Relaxed structures: I-42m Cu2CdSnTe4(101) on F-43m ZnS(110)

3 cells of Cu2CdSnTe4(101) on 6 of ZnS(110), with [13-1] along [1-1-4]; the film is strained by −0.2% and −4.9% in the plane and +2.4% along its normal. The learned potential PET-MAD placed the film on the substrate, for up to three pairs of terminations. DFT then relaxed up to 6 Å on each side of the interface, with the rest of the substrate held and the rest of the film rigid, and the same atoms of each slab alone.

The interface (12 Cd, 24 Cu, 60 S, 12 Sn, 48 Te and 60 Zn atoms), relaxed in r2SCAN+rVV10:
216
Lattice="3.7975 10.7409 0 -11.3925 0 0 0 0 56" pbc="T T F"
S -7.597 4.121 7.585
S -3.799 4.121 7.585
S -0.002 4.121 7.585
S -7.597 9.491 7.585
S -3.799 9.491 7.585
S -0.002 9.491 7.585
Zn -9.497 3.067 8.15
Zn -5.699 3.067 8.15
Zn -1.902 3.067 8.15
Zn -5.699 8.438 8.15
Zn -1.902 8.438 8.15
Zn 1.896 8.438 8.15
Zn -7.593 5.366 9.525
Zn -3.796 5.366 9.525
Zn 0.002 5.366 9.525
Zn -7.593 10.737 9.525
Zn -3.796 10.737 9.525
Zn 0.002 10.737 9.525
S -9.493 1.343 9.627
S -5.695 1.343 9.627
S -1.898 1.343 9.627
S -5.695 6.714 9.627
S -1.898 6.714 9.627
S 1.9 6.714 9.627
Zn -9.493 2.696 11.533
Zn -5.695 2.696 11.533
Zn -1.898 2.696 11.533
S -7.594 4.047 11.484
S -3.796 4.047 11.484
S 0.001 4.047 11.484
Zn -5.695 8.066 11.533
Zn -1.898 8.066 11.533
Zn 1.9 8.066 11.533
S -7.594 9.418 11.484
S -3.796 9.418 11.484
S 0.001 9.418 11.484
Zn -7.595 0 13.404
Zn -3.797 0 13.404
Zn 0 0 13.404
S -9.494 1.343 13.404
S -5.696 1.343 13.404
S -1.899 1.343 13.404
Zn -7.595 5.37 13.404
Zn -3.797 5.37 13.404
Zn 0 5.37 13.404
S -5.696 6.713 13.404
S -1.899 6.713 13.404
S 1.899 6.713 13.404
Zn -9.494 2.685 15.302
Zn -5.696 2.685 15.302
Zn -1.899 2.685 15.302
S -7.595 4.028 15.302
S -3.797 4.028 15.302
S 0 4.028 15.302
Zn -5.696 8.056 15.302
Zn -1.899 8.056 15.302
Zn 1.899 8.056 15.302
S -7.595 9.398 15.302
S -3.797 9.398 15.302
S 0 9.398 15.302
Zn -7.595 0 17.201
Zn -3.797 0 17.201
Zn 0 0 17.201
S -9.494 1.343 17.201
S -5.696 1.343 17.201
S -1.899 1.343 17.201
Zn -7.595 5.37 17.201
Zn -3.797 5.37 17.201
Zn 0 5.37 17.201
S -5.696 6.713 17.201
S -1.899 6.713 17.201
S 1.899 6.713 17.201
Zn -9.494 2.685 19.1
Zn -5.696 2.685 19.1
Zn -1.899 2.685 19.1
S -7.595 4.028 19.1
S -3.797 4.028 19.1
S 0 4.028 19.1
Zn -5.696 8.056 19.1
Zn -1.899 8.056 19.1
Zn 1.899 8.056 19.1
S -7.595 9.398 19.1
S -3.797 9.398 19.1
S 0 9.398 19.1
Zn -7.588 0.017 20.974
Zn -0.014 0.003 21.017
S -9.504 1.335 21.007
S -5.676 1.324 20.955
S -1.902 1.361 21.037
Zn -7.617 5.384 20.951
Zn -3.796 5.384 20.985
Zn 0.001 5.367 21.005
S -5.712 6.726 20.99
S -1.895 6.71 20.976
Zn 0.015 10.727 21.002
S 1.894 6.742 21.057
S -7.62 3.924 22.783
Zn -5.699 8.172 22.824
Zn -5.658 2.643 22.858
Zn -1.922 2.713 22.94
S -3.807 4.043 22.882
S 0.005 4.006 22.914
Zn -1.89 8.015 22.905
S -3.77 9.426 22.865
S 0.006 9.384 22.897
Zn -9.553 2.579 22.986
Zn 1.911 8.08 23.005
S -7.626 9.478 22.998
Zn -7.508 5.66 24.153
Zn -7.632 0.2 24.597
Zn 0.007 5.467 24.704
Zn -3.795 5.552 24.654
S -5.703 6.889 24.71
S -5.728 1.462 24.78
S -1.872 6.761 24.797
Zn -0.208 10.723 24.767
S -1.982 1.275 24.896
S 2 6.699 24.95
Zn -11.312 0.038 24.95
S -9.526 1.436 24.981
Te -4.439 4.348 26.931
Sn -2.234 2.672 26.99
Te -0.445 9.404 27.014
Te 0.306 3.853 27.052
Sn -7.507 6.653 27.091
Sn -3.227 10.02 27.125
Te -7.789 9.486 27.535
Te -1.164 6.115 28.036
Te -7.119 2.005 28.056
Cu 1.338 9.904 28.721
Cu -3.6 5.951 28.771
Cu -9.211 3.091 28.992
Te -3.682 8.461 29.485
Te -2.471 1.562 29.555
Te -8.687 5.48 29.608
Cd -5.199 2.217 30.017
Cd -6.291 9.438 30.003
Cd 0.159 6.13 30.442
Te -10.039 1.452 30.785
Te -4.89 4.957 30.818
Te 0.173 8.873 30.806
Cu -2.281 9.233 31.523
Cu -0.966 2.086 31.584
Cu -7.186 5.652 31.64
Te -5.796 0.896 32.441
Te -0.733 4.476 32.441
Te -7.062 8.057 32.441
Sn -8.351 1.743 33.033
Sn -3.288 5.324 33.033
Sn 1.776 8.904 33.033
Te -1.943 0.858 33.606
Te -8.272 4.439 33.606
Te -3.209 8.019 33.606
Cu -4.286 1.404 34.438
Cu 0.778 4.984 34.438
Cu -5.551 8.564 34.438
Te -9.066 0.218 35.253
Te -4.002 3.798 35.253
Te 1.061 7.378 35.253
Cd -0.284 1.014 35.873
Cd -6.613 4.594 35.873
Cd -1.549 8.175 35.873
Te -5.208 0.162 36.475
Te -0.145 3.742 36.475
Te -6.474 7.322 36.475
Cu -7.57 0.678 37.275
Cu -2.507 4.259 37.275
Cu 2.556 7.839 37.275
Te -7.33 3.066 38.124
Te -2.267 6.646 38.124
Te 2.797 10.226 38.124
Sn -3.556 0.333 38.716
Sn -9.885 3.913 38.716
Sn -4.822 7.493 38.716
Te -3.477 3.028 39.289
Te 1.586 6.608 39.289
Te -4.743 10.189 39.289
Cu -5.82 3.573 40.121
Cu -0.756 7.154 40.121
Cu -7.086 10.734 40.121
Te 0.793 2.388 40.936
Te -5.537 5.968 40.936
Te -0.473 9.548 40.936
Cd -1.818 3.184 41.555
Cd -8.147 6.764 41.555
Cd -3.083 10.344 41.555
Te -6.742 2.331 42.157
Te -1.679 5.912 42.157
Te -8.008 9.492 42.157
Cu -9.105 2.848 42.958
Cu -4.041 6.428 42.958
Cu 1.022 10.009 42.958
Te -2.543 1.672 43.799
Te -8.873 5.252 43.799
Te -3.809 8.832 43.799
Sn -5.078 2.564 44.39
Sn -0.015 6.144 44.39
Sn -6.344 9.725 44.39
Te -10.196 1.701 44.995
Te -5.132 5.281 44.995
Te -0.069 8.861 44.995
Cu -1.229 2.039 45.98
Cu -7.558 5.619 45.98
Cu -2.495 9.199 45.98
Te -6.055 1.03 46.488
Te -0.991 4.611 46.488
Te -7.321 8.191 46.488
Cd -8.288 2.773 46.777
Cd -3.224 6.354 46.777
Cd 1.839 9.934 46.777
Cu -3.857 1.409 47.505
Cu 1.206 4.989 47.505
Cu -5.123 8.569 47.505
Te -1.629 1.339 48.428
Te -7.958 4.919 48.428
Te -2.894 8.499 48.428

The strained slab of I-42m Cu2CdSnTe4(101) alone (12 Cd, 24 Cu, 12 Sn and 48 Te atoms), relaxed in r2SCAN+rVV10:
96
Lattice="3.7975 10.7409 0 -11.3925 0 0 0 0 34.56" pbc="T T F"
Te -10.522 1.93 6.605
Te -5.467 5.506 6.599
Te -0.402 9.086 6.597
Te -6.558 2.326 7.272
Sn -1.422 3.119 7.321
Te -1.495 5.917 7.25
Te -7.826 9.493 7.27
Sn -7.739 6.709 7.389
Sn -2.676 10.283 7.377
Cu -8.83 2.747 8.382
Cu -3.766 6.316 8.372
Cu 1.284 9.906 8.378
Te -2.544 1.538 9.315
Te -8.897 5.113 9.321
Te -3.815 8.688 9.313
Cd -5.201 2.412 9.762
Cd -0.174 5.995 9.751
Cd -6.473 9.571 9.759
Te -9.962 1.548 10.404
Te -4.902 5.135 10.404
Te 0.162 8.711 10.402
Cu -0.934 2.088 11.229
Cu -7.275 5.673 11.217
Cu -2.204 9.253 11.222
Te -5.822 0.919 12.071
Te -0.758 4.499 12.071
Te -7.087 8.08 12.071
Sn -8.377 1.766 12.663
Sn -3.313 5.346 12.663
Sn 1.75 8.927 12.663
Te -1.969 0.881 13.236
Te -8.298 4.462 13.236
Te -3.235 8.042 13.236
Cu -4.311 1.427 14.068
Cu 0.752 5.007 14.068
Cu -5.577 8.587 14.068
Te -9.092 0.241 14.883
Te -4.028 3.821 14.883
Te 1.035 7.402 14.883
Cd -0.309 1.037 15.503
Cd -6.638 4.617 15.503
Cd -1.575 8.198 15.503
Te -5.234 0.185 16.105
Te -0.17 3.765 16.105
Te -6.5 7.345 16.105
Cu -7.596 0.701 16.905
Cu -2.533 4.282 16.905
Cu 2.53 7.862 16.905
Te -7.356 3.088 17.754
Te -2.292 6.669 17.754
Te 2.771 10.249 17.754
Sn -3.582 0.355 18.346
Sn -9.911 3.936 18.346
Sn -4.848 7.516 18.346
Te -3.503 3.051 18.919
Te 1.56 6.631 18.919
Te -4.769 10.212 18.919
Cu -10.909 0.016 19.75
Cu -5.846 3.596 19.75
Cu -0.782 7.177 19.75
Te 0.767 2.41 20.566
Te -5.562 5.991 20.566
Te -0.499 9.571 20.566
Cd -1.843 3.207 21.185
Cd -8.173 6.787 21.185
Cd -3.109 10.367 21.185
Te -6.768 2.354 21.787
Te -1.705 5.935 21.787
Te 3.359 9.515 21.787
Cu -9.13 2.871 22.587
Cu -4.067 6.451 22.587
Cu 0.996 10.032 22.587
Te -2.569 1.695 23.429
Te -8.898 5.275 23.429
Te -3.835 8.855 23.429
Sn -5.104 2.587 24.02
Sn -0.041 6.168 24.02
Sn -6.37 9.748 24.02
Te -10.222 1.724 24.625
Te -5.158 5.304 24.625
Te -0.095 8.884 24.625
Cu -1.255 2.062 25.61
Cu -7.584 5.642 25.61
Cu -2.521 9.222 25.61
Te -6.081 1.054 26.118
Te -1.017 4.634 26.118
Te -7.346 8.214 26.118
Cd -8.313 2.796 26.407
Cd -3.25 6.377 26.407
Cd 1.813 9.957 26.407
Cu -3.883 1.432 27.135
Cu 1.181 5.012 27.135
Cu -5.148 8.592 27.135
Te -1.654 1.362 28.058
Te -7.984 4.942 28.058
Te -2.92 8.522 28.058

The interface (12 Cd, 24 Cu, 60 S, 12 Sn, 48 Te and 60 Zn atoms), relaxed in r2SCAN+rVV10:
216
Lattice="3.7975 10.7409 0 -11.3925 0 0 0 0 53.76" pbc="T T F"
S -7.597 4.121 6.678
S -3.799 4.121 6.678
S -0.002 4.121 6.678
S -7.597 9.491 6.678
S -3.799 9.491 6.678
S -0.002 9.491 6.678
Zn -9.497 3.067 7.244
Zn -5.699 3.067 7.244
Zn -1.902 3.067 7.244
Zn -5.699 8.438 7.244
Zn -1.902 8.438 7.244
Zn 1.896 8.438 7.244
Zn -7.593 5.366 8.619
Zn -3.796 5.366 8.619
Zn 0.002 5.366 8.619
Zn -7.593 10.737 8.619
Zn -3.796 10.737 8.619
Zn 0.002 10.737 8.619
S -9.493 1.343 8.72
S -5.695 1.343 8.72
S -1.898 1.343 8.72
S -5.695 6.714 8.72
S -1.898 6.714 8.72
S 1.9 6.714 8.72
Zn -9.493 2.696 10.627
Zn -5.695 2.696 10.627
Zn -1.898 2.696 10.627
S -7.594 4.047 10.577
S -3.796 4.047 10.577
S 0.001 4.047 10.577
Zn -5.695 8.066 10.627
Zn -1.898 8.066 10.627
Zn 1.9 8.066 10.627
S -7.594 9.418 10.577
S -3.796 9.418 10.577
S 0.001 9.418 10.577
Zn -7.595 0 12.497
Zn -3.797 0 12.497
Zn 0 0 12.497
S -9.494 1.343 12.497
S -5.696 1.343 12.497
S -1.899 1.343 12.497
Zn -7.595 5.37 12.497
Zn -3.797 5.37 12.497
Zn 0 5.37 12.497
S -5.696 6.713 12.497
S -1.899 6.713 12.497
S 1.899 6.713 12.497
Zn -9.494 2.685 14.396
Zn -5.696 2.685 14.396
Zn -1.899 2.685 14.396
S -7.595 4.028 14.396
S -3.797 4.028 14.396
S 0 4.028 14.396
Zn -5.696 8.056 14.396
Zn -1.899 8.056 14.396
Zn 1.899 8.056 14.396
S -7.595 9.398 14.396
S -3.797 9.398 14.396
S 0 9.398 14.396
Zn -7.595 0 16.295
Zn -3.797 0 16.295
Zn 0 0 16.295
S -9.494 1.343 16.295
S -5.696 1.343 16.295
S -1.899 1.343 16.295
Zn -7.595 5.37 16.295
Zn -3.797 5.37 16.295
Zn 0 5.37 16.295
S -5.696 6.713 16.295
S -1.899 6.713 16.295
S 1.899 6.713 16.295
Zn -9.494 2.685 18.193
Zn -5.696 2.685 18.193
Zn -1.899 2.685 18.193
S -7.595 4.028 18.193
S -3.797 4.028 18.193
S 0 4.028 18.193
Zn -5.696 8.056 18.193
Zn -1.899 8.056 18.193
Zn 1.899 8.056 18.193
S -7.595 9.398 18.193
S -3.797 9.398 18.193
S 0 9.398 18.193
Zn -7.572 5.405 20.037
Zn -7.585 0.009 20.055
Zn -0.035 0.014 20.112
S -9.495 1.331 20.057
S -5.677 1.323 20.073
S -1.924 1.375 20.144
Zn -3.788 5.364 20.108
Zn -0.002 5.396 20.061
S -5.682 6.74 20.097
S -1.902 6.728 20.108
S 1.916 6.73 20.115
Zn 0.019 10.711 20.118
Zn -9.455 2.738 21.904
S -7.494 4.014 21.9
S -0.028 3.985 21.924
S -3.797 9.369 21.941
Zn -5.604 2.633 21.997
S -3.817 4.068 22.046
Zn -5.757 8.147 21.951
S 0.032 9.34 22.008
Zn -1.957 2.659 22.131
Zn -1.883 8.042 22.059
Zn 1.95 8.04 22.085
S -7.615 9.508 22.08
Zn -7.672 0.353 23.395
Zn -7.556 5.682 23.397
Zn 0.012 5.625 23.466
S -5.618 1.175 23.795
S -9.372 1.67 23.877
Zn -4.017 5.458 23.928
S -2.009 6.615 23.913
Zn -11.172 0.233 23.952
S -1.895 1.325 24.049
S 1.932 6.676 23.984
S -5.798 7.006 23.957
Zn 0.085 10.583 23.99
Cu -6.569 8.37 25.566
Cu -5.702 1.998 25.826
Cu -0.919 6.628 25.894
Te -4.614 4.17 26.125
Te 0.213 8.877 26.055
Cd -1.369 1.813 26.581
Te -6.814 10.696 26.604
Cd -2.198 8.777 27.313
Te -1.141 4.569 27.361
Cd -6.993 4.735 27.361
Te -7.89 7.359 27.546
Te -6.685 0.696 27.665
Cu -9.072 1.098 28.304
Cu -3.524 4.83 28.334
Cu 1.389 8.68 28.347
Te -2.181 0.394 29.008
Te -8.63 3.452 29.223
Te -3.543 7.236 29.151
Sn -6.174 8.077 29.631
Sn -4.791 1.026 29.728
Sn 0.339 4.695 29.748
Te -4.752 3.731 30.295
Te 0.296 7.419 30.276
Te -6.114 10.727 30.405
Cu -0.808 0.736 31.131
Cu -7.137 4.317 31.131
Cu -2.074 7.897 31.131
Te -0.524 3.131 31.947
Te -6.854 6.711 31.947
Te -1.79 10.291 31.947
Cd -8.198 0.347 32.566
Cd -3.135 3.927 32.566
Cd 1.929 7.507 32.566
Te -8.059 3.075 33.168
Te -2.996 6.655 33.168
Te 2.067 10.235 33.168
Cu -4.092 0.011 33.968
Cu 0.971 3.591 33.968
Cu -5.358 7.172 33.968
Te -3.852 2.398 34.817
Te 1.211 5.979 34.817
Te -5.118 9.559 34.817
Sn -6.407 3.245 35.409
Sn -1.344 6.826 35.409
Sn -7.673 10.406 35.409
Te 0.001 2.361 35.982
Te -6.328 5.941 35.982
Te -1.265 9.521 35.982
Cu -2.342 2.906 36.814
Cu -8.671 6.486 36.814
Cu -3.608 10.067 36.814
Te -7.122 1.72 37.629
Te -2.059 5.301 37.629
Te 3.005 8.881 37.629
Cd -9.732 2.516 38.248
Cd -4.669 6.097 38.248
Cd 0.395 9.677 38.248
Te -3.264 1.664 38.85
Te 1.799 5.244 38.85
Te -4.53 8.825 38.85
Cu -5.627 2.181 39.651
Cu -0.563 5.761 39.651
Cu -6.892 9.341 39.651
Te -10.449 0.988 40.499
Te -5.386 4.568 40.499
Te -0.323 8.148 40.499
Sn -1.612 1.835 41.091
Sn -7.941 5.415 41.091
Sn -2.878 8.995 41.091
Te -6.597 0.95 41.664
Te -1.533 4.53 41.664
Te -7.862 8.111 41.664
Cu -8.938 1.567 42.494
Cu -3.875 5.147 42.494
Cu 1.189 8.728 42.494
Te -2.368 0.397 43.333
Te -8.698 3.977 43.333
Te -3.634 7.558 43.333
Cd -5.032 1.08 44.043
Cd 0.031 4.66 44.043
Cd -6.298 8.24 44.043
Te -9.986 0.281 44.44
Te -4.923 3.861 44.44
Te 0.14 7.442 44.44
Cu -0.873 1.044 45.352
Cu -7.202 4.624 45.352
Cu -2.139 8.204 45.352
Te -0.409 3.317 46.485
Te -6.739 6.897 46.485
Te -1.675 10.477 46.485
Sn -8.25 0.597 46.632
Sn -3.187 4.177 46.632
Sn 1.877 7.757 46.632
Te -8.615 3.307 47.069
Te -3.552 6.887 47.069
Te 1.511 10.467 47.069

The strained slab of I-42m Cu2CdSnTe4(101) alone (12 Cd, 24 Cu, 12 Sn and 48 Te atoms), relaxed in r2SCAN+rVV10:
96
Lattice="3.7975 10.7409 0 -11.3925 0 0 0 0 34.56" pbc="T T F"
Te -9.895 1.171 6.575
Te -4.831 4.752 6.574
Te 0.232 8.332 6.574
Cu -5.531 2.653 7.529
Cu -0.468 6.232 7.527
Cu -6.798 9.812 7.527
Cd -0.636 1.56 8.211
Cd -6.965 5.141 8.21
Cd -1.902 8.721 8.211
Te -6.578 0.686 8.535
Te -1.516 4.266 8.535
Te -7.845 7.846 8.535
Cu -9.092 1.286 9.018
Cu -4.03 4.865 9.017
Cu 1.034 8.446 9.017
Te -2.261 0.111 10.008
Te -8.591 3.692 10.008
Te -3.527 7.272 10.008
Sn -4.803 1.079 10.644
Sn 0.26 4.66 10.643
Sn -6.069 8.24 10.643
Te -9.852 0.196 11.209
Te -4.789 3.776 11.209
Te 0.275 7.357 11.209
Cu -0.81 0.756 12.039
Cu -7.139 4.337 12.039
Cu -2.076 7.917 12.039
Te -0.527 3.151 12.854
Te -6.856 6.731 12.854
Te -1.793 10.311 12.854
Cd -8.201 0.366 13.473
Cd -3.137 3.947 13.473
Cd 1.926 7.527 13.473
Te -8.062 3.095 14.075
Te -2.998 6.675 14.075
Te 2.065 10.255 14.075
Cu -4.095 0.031 14.875
Cu 0.968 3.611 14.875
Cu -5.361 7.192 14.875
Te -3.855 2.418 15.724
Te 1.209 5.998 15.724
Te -5.12 9.579 15.724
Sn -6.41 3.265 16.316
Sn -1.346 6.846 16.316
Sn -7.676 10.426 16.316
Te -0.002 2.38 16.889
Te -6.331 5.961 16.889
Te -1.268 9.541 16.889
Cu -2.344 2.926 17.721
Cu -8.674 6.506 17.721
Cu -3.61 10.086 17.721
Te -7.125 1.74 18.537
Te -2.061 5.32 18.537
Te 3.002 8.901 18.537
Cd -9.735 2.536 19.156
Cd -4.671 6.116 19.156
Cd 0.392 9.697 19.156
Te -3.267 1.684 19.758
Te 1.796 5.264 19.758
Te -4.533 8.845 19.758
Cu -5.629 2.2 20.558
Cu -0.566 5.781 20.558
Cu -6.895 9.361 20.558
Te -10.452 1.007 21.407
Te -5.389 4.588 21.407
Te -0.325 8.168 21.407
Sn -1.615 1.855 21.999
Sn -7.944 5.435 21.999
Sn -2.881 9.015 21.999
Te -6.599 0.97 22.572
Te -1.536 4.55 22.572
Te -7.865 8.13 22.572
Cu -8.941 1.587 23.401
Cu -3.877 5.167 23.401
Cu 1.186 8.747 23.401
Te -2.371 0.417 24.24
Te -8.7 3.997 24.24
Te -3.637 7.578 24.24
Cd -5.035 1.099 24.951
Cd 0.028 4.68 24.951
Cd -6.301 8.26 24.951
Te -9.989 0.301 25.347
Te -4.926 3.881 25.347
Te 0.138 7.462 25.347
Cu -0.876 1.063 26.259
Cu -7.205 4.644 26.259
Cu -2.141 8.224 26.259
Te -0.412 3.337 27.392
Te -6.741 6.917 27.392
Te -1.678 10.497 27.392
Sn -8.253 0.616 27.54
Sn -3.189 4.197 27.54
Sn 1.874 7.777 27.54
Te -8.618 3.327 27.977
Te -3.554 6.907 27.977
Te 1.509 10.487 27.977
